Relaxed structures: P-6m2 WN(10-10) on Fd-3m MgSc2S4(100)

13 cells of WN(10-10) on 2 of MgSc2S4(100), with [1-21-2] along [001]; the film is strained by +3.7% and +2.1% in the plane and −1.9% along its normal. The learned potential PET-MAD placed the film on the substrate, for up to three pairs of terminations. DFT then relaxed up to 6 Å on each side of the interface, with the rest of the substrate held and the rest of the film rigid, and the same atoms of each slab alone.

The interface (14 Mg, 65 N, 56 S, 28 Sc and 65 W atoms), relaxed in r2SCAN+rVV10:
228
Lattice="7.5195 7.5195 0 -7.5195 7.5195 0 0 0 44.8" pbc="T T F"
S -1.888 7.897 6.964
S 5.632 7.897 6.964
S -5.744 9.232 7.699
S 1.776 9.232 7.699
Sc -3.788 7.882 8.254
Sc 3.732 7.882 8.254
Mg -0.104 0.268 8.476
Mg -0.104 7.788 8.476
S -3.85 5.584 9.638
S 3.67 5.584 9.638
Sc 1.825 3.394 9.734
Sc 1.825 10.914 9.734
S 0.04 5.493 9.884
S 0.04 13.012 9.884
S -0.241 2.042 10.206
Sc -1.929 3.922 10.202
S -3.604 9.484 10.211
S 3.916 9.484 10.211
S -0.241 9.561 10.206
Sc -1.929 11.442 10.202
Mg -3.708 7.317 11.455
Mg 3.811 7.317 11.455
S 1.825 3.767 12.426
S 1.825 11.287 12.426
Sc 0.117 5.681 12.573
Sc 0.116 13.201 12.573
Sc 0.025 1.949 12.681
S -1.723 3.899 12.657
S -1.689 7.513 12.745
S 5.83 7.513 12.745
S -5.733 7.566 12.73
S 1.787 7.566 12.73
Sc 0.025 9.469 12.681
S -1.723 11.418 12.657
Mg -3.76 3.76 13.967
Mg 3.76 3.76 13.967
S 0 1.769 15.218
S 0 5.751 15.218
S 0 9.288 15.218
S 0 13.27 15.218
Sc -5.64 7.519 15.296
Sc -1.88 7.519 15.296
Sc 1.88 7.519 15.296
Sc 5.64 7.519 15.296
S -3.76 5.751 15.375
S 3.76 5.751 15.375
S -3.76 9.289 15.375
S 3.76 9.289 15.375
Mg 0 3.76 16.625
Mg 0 11.279 16.625
S -5.529 7.519 17.876
S -1.991 7.519 17.876
S 1.991 7.519 17.876
S 5.529 7.519 17.876
S -1.991 3.76 18.033
S 1.991 3.76 18.033
Sc -3.76 5.64 17.955
Sc 3.76 5.64 17.955
Sc -3.76 9.399 17.955
Sc 3.76 9.399 17.955
S -1.991 11.279 18.033
S 1.991 11.279 18.033
Mg 0 0 19.284
Mg 0 7.52 19.284
Sc 1.855 3.744 20.538
S 3.732 5.513 20.471
S -3.751 9.46 20.52
S 0.015 2.025 20.631
Sc -1.832 3.817 20.648
S -3.735 5.55 20.561
S -0.047 9.568 20.605
S 3.746 9.604 20.622
Sc -1.971 11.287 20.621
S 0.016 5.579 20.737
Sc 1.861 11.368 20.655
S -0.063 13.013 20.66
Mg 3.773 7.465 21.805
Mg -3.549 7.517 22.076
S 1.887 3.772 22.959
S 5.824 7.723 22.98
Sc -0.194 9.42 23.044
Sc 0.207 1.85 23.188
S -5.72 7.316 23.213
S 1.759 7.761 23.219
Sc -0.21 13.228 23.24
S -1.594 3.768 23.287
Sc 0.153 5.673 23.333
S 1.644 11.237 23.3
S -1.949 11.272 23.306
S -1.642 7.482 23.645
Mg 3.825 10.139 23.719
Mg 3.406 3.849 24.997
S 1.567 5.414 25.596
S 4.301 8.672 25.62
S -5.516 9.494 25.624
S -0.424 13.693 25.659
Sc -5.721 6.981 25.784
Sc 2.095 7.883 25.786
N 3.397 3.928 27.545
N 1.898 9.519 27.479
N 1.899 12.941 27.521
N 2.7 6.98 27.646
N -2.47 2.997 27.689
N 0.375 3.517 27.692
N -2.948 5.786 27.692
N -0.17 6.369 27.718
N -6.397 7.905 27.65
N -3.529 8.535 27.711
N -0.794 9.156 27.655
N -1.3 11.943 27.688
N 5.657 7.448 27.802
W 2.01 2.346 28.101
W 1.675 5.121 28.142
W 3.785 8.686 28.175
W -0.01 13.779 28.207
W -1.015 1.658 28.331
W -4.014 4.118 28.327
W -1.164 4.652 28.336
W 4.694 5.768 28.346
W -2.541 10.27 28.322
W 0.283 10.826 28.303
W -1.882 7.453 28.385
W 0.966 7.971 28.447
W -4.709 6.985 28.498
N -5.231 8.669 29.806
N 1.893 3.77 29.931
N 1.403 6.403 29.92
N 4.173 7.246 29.946
N 3.569 10.05 29.908
N 0.201 12.309 29.894
N -1.027 3.283 29.978
N -4.444 5.422 30.029
N -1.577 6.026 30.035
N 7.173 7.536 29.989
N -2.144 8.895 30.022
N 0.715 9.512 30.007
N -2.747 11.593 29.978
W 0.619 2.018 30.632
W 5.482 8.891 30.614
W -2.798 4.21 30.746
W 3.126 5.405 30.653
W 5.856 5.971 30.655
W -3.913 10.004 30.727
W -0.968 10.655 30.742
W 1.893 11.205 30.664
W 0.151 4.876 30.759
W -6.145 6.59 30.78
W -3.271 7.103 30.81
W -0.384 7.778 30.776
W 2.427 8.289 30.753
N -2.44 2.81 32.36
N 0.452 3.388 32.36
N 3.345 3.967 32.36
N -3.018 5.702 32.36
N -0.126 6.281 32.36
N 2.766 6.859 32.36
N 5.658 7.437 32.36
N -6.489 8.016 32.36
N -3.597 8.594 32.36
N -0.705 9.173 32.36
N 2.188 9.751 32.36
N -1.283 12.065 32.36
N 1.609 12.643 32.36
W -0.706 1.656 33.152
W 2.186 2.235 33.152
W -1.284 4.548 33.152
W 1.608 5.127 33.152
W 4.5 5.705 33.152
W -4.755 6.862 33.152
W -1.863 7.44 33.152
W 1.029 8.019 33.152
W 3.922 8.597 33.152
W -2.441 10.333 33.152
W 0.451 10.911 33.152
W 3.343 11.489 33.152
W -0.127 13.803 33.152
N -0.997 3.103 34.76
N 1.895 3.681 34.76
N -4.468 5.417 34.76
N -1.576 5.995 34.76
N 1.316 6.574 34.76
N 4.208 7.152 34.76
N 7.101 7.73 34.76
N -5.046 8.309 34.76
N -2.154 8.887 34.76
N 0.738 9.466 34.76
N 3.63 10.044 34.76
N -2.733 11.779 34.76
N 0.159 12.358 34.76
W 0.735 1.961 35.598
W -2.735 4.274 35.598
W 0.157 4.853 35.598
W 3.049 5.431 35.598
W 5.941 6.01 35.598
W -6.206 6.588 35.598
W -3.314 7.166 35.598
W -0.421 7.745 35.598
W 2.471 8.323 35.598
W 5.363 8.902 35.598
W -3.892 10.059 35.598
W -1 10.637 35.598
W 1.892 11.216 35.598
N -2.446 2.826 37.226
N 0.446 3.404 37.226
N 3.338 3.982 37.226
N -3.025 5.718 37.226
N -0.133 6.296 37.226
N 2.759 6.875 37.226
N 5.652 7.453 37.226
N -6.495 8.031 37.226
N -3.603 8.61 37.226
N -0.711 9.188 37.226
N 2.181 9.767 37.226
N -1.29 12.08 37.226
N 1.603 12.659 37.226
W -0.708 1.663 37.877
W 2.184 2.241 37.877
W -1.287 4.555 37.877
W 1.605 5.133 37.877
W 4.498 5.712 37.877
W -4.757 6.868 37.877
W -1.865 7.447 37.877
W 1.027 8.025 37.877
W 3.919 8.604 37.877
W -2.444 10.339 37.877
W 0.449 10.917 37.877
W 3.341 11.496 37.877
W -0.13 13.81 37.877

The strained slab of P-6m2 WN(10-10) alone (65 N and 65 W atoms), relaxed in r2SCAN+rVV10:
130
Lattice="7.5195 7.5195 0 -7.5195 7.5195 0 0 0 24" pbc="T T F"
N -2.382 2.863 6.887
N 0.51 3.442 6.888
N 3.402 4.019 6.887
N -2.96 5.755 6.887
N -0.068 6.333 6.887
N 2.824 6.912 6.887
N 5.717 7.489 6.887
N -6.43 8.068 6.887
N -3.538 8.647 6.887
N -0.646 9.225 6.887
N 2.246 9.803 6.887
N -1.225 12.118 6.887
N 1.667 12.696 6.887
W -0.652 1.707 7.562
W 2.242 2.286 7.562
W -1.228 4.6 7.562
W 1.663 5.178 7.562
W 4.555 5.756 7.562
W -4.702 6.913 7.562
W -1.811 7.491 7.562
W 1.082 8.07 7.562
W 3.974 8.648 7.562
W -2.385 10.384 7.562
W 0.508 10.963 7.562
W 3.401 11.541 7.562
W -0.074 13.854 7.562
N -0.938 3.155 9.205
N 1.954 3.735 9.205
N -4.408 5.469 9.205
N -1.517 6.051 9.205
N 1.376 6.626 9.205
N 4.268 7.206 9.205
N 7.161 7.783 9.205
N -4.987 8.364 9.205
N -2.094 8.94 9.205
N 0.798 9.519 9.205
N 3.69 10.097 9.205
N -2.673 11.833 9.205
N 0.219 12.41 9.205
W 0.799 1.996 9.937
W -2.672 4.31 9.937
W 0.22 4.888 9.937
W 3.113 5.467 9.938
W 6.004 6.045 9.938
W -6.141 6.624 9.937
W -3.25 7.202 9.938
W -0.356 7.781 9.938
W 2.534 8.359 9.937
W 5.428 8.938 9.938
W -3.828 10.094 9.937
W -0.937 10.673 9.937
W 1.956 11.251 9.938
N -2.384 2.867 11.582
N 0.508 3.445 11.582
N 3.401 4.024 11.582
N -2.962 5.759 11.582
N -0.07 6.338 11.582
N 2.822 6.916 11.582
N 5.714 7.494 11.582
N -6.433 8.073 11.582
N -3.541 8.651 11.582
N -0.648 9.23 11.582
N 2.244 9.808 11.582
N -1.227 12.122 11.582
N 1.665 12.7 11.582
W -0.65 1.713 12.375
W 2.242 2.292 12.375
W -1.228 4.605 12.375
W 1.664 5.184 12.375
W 4.556 5.762 12.375
W -4.699 6.919 12.375
W -1.806 7.497 12.375
W 1.086 8.076 12.375
W 3.978 8.654 12.375
W -2.385 10.389 12.375
W 0.507 10.968 12.375
W 3.399 11.546 12.375
W -0.071 13.86 12.375
N -0.941 3.16 13.982
N 1.951 3.738 13.982
N -4.412 5.474 13.982
N -1.52 6.052 13.982
N 1.372 6.63 13.982
N 4.264 7.209 13.982
N 7.157 7.787 13.982
N -4.99 8.366 13.982
N -2.098 8.944 13.982
N 0.794 9.523 13.982
N 3.686 10.101 13.982
N -2.677 11.836 13.982
N 0.215 12.415 13.982
W 0.791 2.018 14.821
W -2.679 4.331 14.821
W 0.213 4.91 14.821
W 3.105 5.488 14.821
W 5.997 6.067 14.821
W -6.15 6.645 14.821
W -3.257 7.223 14.821
W -0.365 7.802 14.821
W 2.527 8.38 14.821
W 5.419 8.959 14.821
W -3.836 10.116 14.821
W -0.944 10.694 14.821
W 1.948 11.272 14.821
N -2.39 2.883 16.448
N 0.502 3.461 16.448
N 3.394 4.039 16.448
N -2.969 5.775 16.448
N -0.077 6.353 16.448
N 2.816 6.932 16.448
N 5.708 7.51 16.448
N -6.439 8.088 16.448
N -3.547 8.667 16.448
N -0.655 9.245 16.448
N 2.237 9.824 16.448
N -1.234 12.137 16.448
N 1.659 12.716 16.448
W -0.652 1.72 17.1
W 2.24 2.298 17.1
W -1.23 4.612 17.1
W 1.662 5.19 17.1
W 4.554 5.769 17.1
W -4.701 6.925 17.1
W -1.809 7.504 17.1
W 1.083 8.082 17.1
W 3.975 8.661 17.1
W -2.387 10.396 17.1
W 0.505 10.974 17.1
W 3.397 11.553 17.1
W -0.074 13.867 17.1
